Relaxed crystal structures

AlPS4 (I222), relaxed in r2SCAN+rVV10:
{"group": "I222", "cell": {"a": 5.649, "b": 5.671, "c": 9.113}, "sites": [["Al", "2a", 0, 0, 0], ["P", "2b", 0.5, 0, 0], ["S", "8k", 0.2234, 0.294, 0.3765]]}

MgHgP2S6 (R3), relaxed in r2SCAN+rVV10:
{"group": "R3", "cell": {"a": 6.155, "c": 19.536}, "sites": [["Hg", "3a", 0, 0, 0.3333], ["Mg", "3a", 0, 0, 0.6702], ["P", "3a", 0, 0, 0.0594], ["P", "3a", 0, 0, -0.0548], ["S", "9b", 0.3252, 0.0169, 0.0877], ["S", "9b", -0.3037, 0.0252, -0.0833]]}

SiP2S6 (R3), relaxed in PBE:
{"group": "R3", "cell": {"a": 5.899, "c": 21.953}, "sites": [["Si", "3a", 0, 0, 0.3333], ["P", "3a", 0, 0, 0.0496], ["P", "3a", 0, 0, -0.0495], ["S", "9b", 0.3158, -0.0436, 0.0715], ["S", "9b", -0.3592, -0.0433, -0.0715]]}

CdZnP2S6 (C2), relaxed in r2SCAN+rVV10:
{"group": "C2", "cell": {"a": 6.076, "b": 10.525, "c": 6.813, "beta": 107.03}, "sites": [["Zn", "2a", 0, 0.3325, 0], ["Cd", "2a", 0, 0.6674, 0], ["P", "4c", 0.0559, 0.0001, 0.1702], ["S", "4c", 0.7599, -0.0108, 0.2505], ["S", "4c", 0.2272, 0.1663, 0.2535], ["S", "4c", 0.2595, -0.1554, 0.2522]]}

AgZnPS4 (I-4), relaxed in PBE:
{"group": "I-4", "cell": {"a": 5.831, "c": 9.425}, "sites": [["Zn", "2a", 0, 0, 0], ["Ag", "2b", 0, 0, 0.5], ["P", "2d", 0, 0.5, 0.75], ["S", "8g", 0.2703, 0.2038, 0.1389]]}

AgCdPS4 (I-4), relaxed in r2SCAN+rVV10:
{"group": "I-4", "cell": {"a": 5.928, "c": 9.492}, "sites": [["Cd", "2a", 0, 0, 0], ["Ag", "2b", 0, 0, 0.5], ["P", "2d", 0, 0.5, 0.75], ["S", "8g", 0.2876, 0.2153, 0.1449]]}
